Relaxed crystal structures

SrCoReO6 (P4/nmm), relaxed in r2SCAN+U:
{"group": "P4/nmm", "origin": 2, "cell": {"a": 5.465, "c": 7.785}, "sites": [["Sr", "2a", 0.75, 0.25, 0], ["Re", "2c", 0.25, 0.25, 0.2836], ["Co", "2c", 0.25, 0.25, 0.7602], ["O", "2c", 0.25, 0.25, -0.0111], ["O", "2c", 0.25, 0.25, 0.5067], ["O", "8j", 0.4839, 0.4839, 0.2389]]}

Cs2Sr2Co2O7 (P-31m), relaxed in r2SCAN+U:
{"group": "P-31m", "cell": {"a": 5.903, "c": 7.474}, "sites": [["Cs", "2c", "1/3", "2/3", 0], ["Sr", "2d", "1/3", "2/3", 0.5], ["Co", "2e", 0, 0, 0.2472], ["O", "1a", 0, 0, 0], ["O", "6k", 0.2925, 0, 0.311]]}

Rb2Sr2Co2O7 (P-31m), relaxed in r2SCAN+U:
{"group": "P-31m", "cell": {"a": 5.798, "c": 7.415}, "sites": [["Rb", "2c", "1/3", "2/3", 0], ["Sr", "2d", "1/3", "2/3", 0.5], ["Co", "2e", 0, 0, 0.2447], ["O", "1a", 0, 0, 0], ["O", "6k", 0.2987, 0, 0.3044]]}

K2Sr2Co2O7 (P-31m), relaxed in r2SCAN+U:
{"group": "P-31m", "cell": {"a": 5.753, "c": 7.34}, "sites": [["K", "2c", "1/3", "2/3", 0], ["Sr", "2d", "1/3", "2/3", 0.5], ["Co", "2e", 0, 0, 0.2439], ["O", "1a", 0, 0, 0], ["O", "6k", 0.3024, 0, 0.2998]]}

SrCaCo2O5 (P1), relaxed in r2SCAN+U:
{"group": "P1", "cell": {"a": 5.324, "b": 5.478, "c": 8.608, "alpha": 107.95, "beta": 107.26, "gamma": 91.29}, "sites": [["Sr", "1a", 0, 0, 0], ["Sr", "1a", 0.4991, 0.5205, 0.9996], ["Ca", "1a", 0.2233, 0.2508, 0.439], ["Ca", "1a", 0.7282, 0.7082, 0.4399], ["Co", "1a", 0.1157, 0.6294, 0.238], ["Co", "1a", 0.3945, 0.9285, 0.7187], ["Co", "1a", 0.6139, 0.1291, 0.2363], ["Co", "1a", 0.8948, 0.3037, 0.713], ["O", "1a", 0.2167, 0.6983, 0.5122], ["O", "1a", 0.252, 0.2458, 0.7061], ["O", "1a", 0.3498, 0.3824, 0.2193], ["O", "1a", 0.3762, 0.8872, 0.2483], ["O", "1a", 0.4654, 0.9569, 0.9463], ["O", "1a", 0.7208, 0.3148, 0.4997], ["O", "1a", 0.7501, 0.973, 0.7059], ["O", "1a", 0.8524, 0.3617, 0.2175], ["O", "1a", 0.8819, 0.8784, 0.2513], ["O", "1a", 0.9573, 0.511, 0.9324]]}

Sr2CoMnO5 (Ima2), relaxed in r2SCAN+U:
{"group": "Ima2", "cell": {"a": 16.259, "b": 5.456, "c": 5.376}, "sites": [["Sr", "8c", 0.1127, 0.0084, 0.5], ["Mn", "4a", 0, 0, 0.002], ["Co", "4b", 0.25, 0.9393, 0.964], ["O", "8c", 0.9955, 0.2514, 0.251], ["O", "8c", 0.1432, 0.0328, 0.0128], ["O", "4b", 0.25, 0.8801, 0.6129]]}

Sr2CoGaO5 (Pnma), relaxed in r2SCAN+U:
{"group": "Pnma", "cell": {"a": 5.45, "b": 15.574, "c": 5.69}, "sites": [["Sr", "8d", 0.496, 0.1104, 0.0192], ["Co", "4a", 0, 0, 0], ["Ga", "4c", 0.9632, 0.25, 0.929], ["O", "8d", 0.2628, 0.9928, 0.2676], ["O", "8d", 0.0199, 0.1436, 0.0549], ["O", "4c", 0.6251, 0.25, 0.8613]]}

Sr2CoGaO5 (Pbam), relaxed in r2SCAN+U:
{"group": "Pbam", "cell": {"a": 5.518, "b": 10.73, "c": 7.619}, "sites": [["Sr", "8i", 0.2843, 0.369, 0.2423], ["Co", "4g", 0.2602, 0.1238, 0], ["Ga", "4h", 0.2382, 0.1345, 0.5], ["O", "8i", 0.2851, 0.1048, 0.2487], ["O", "4g", 0.0235, 0.2735, 0], ["O", "4h", 0.0376, 0.2757, 0.5], ["O", "2a", 0, 0, 0], ["O", "2b", 0, 0, 0.5]]}
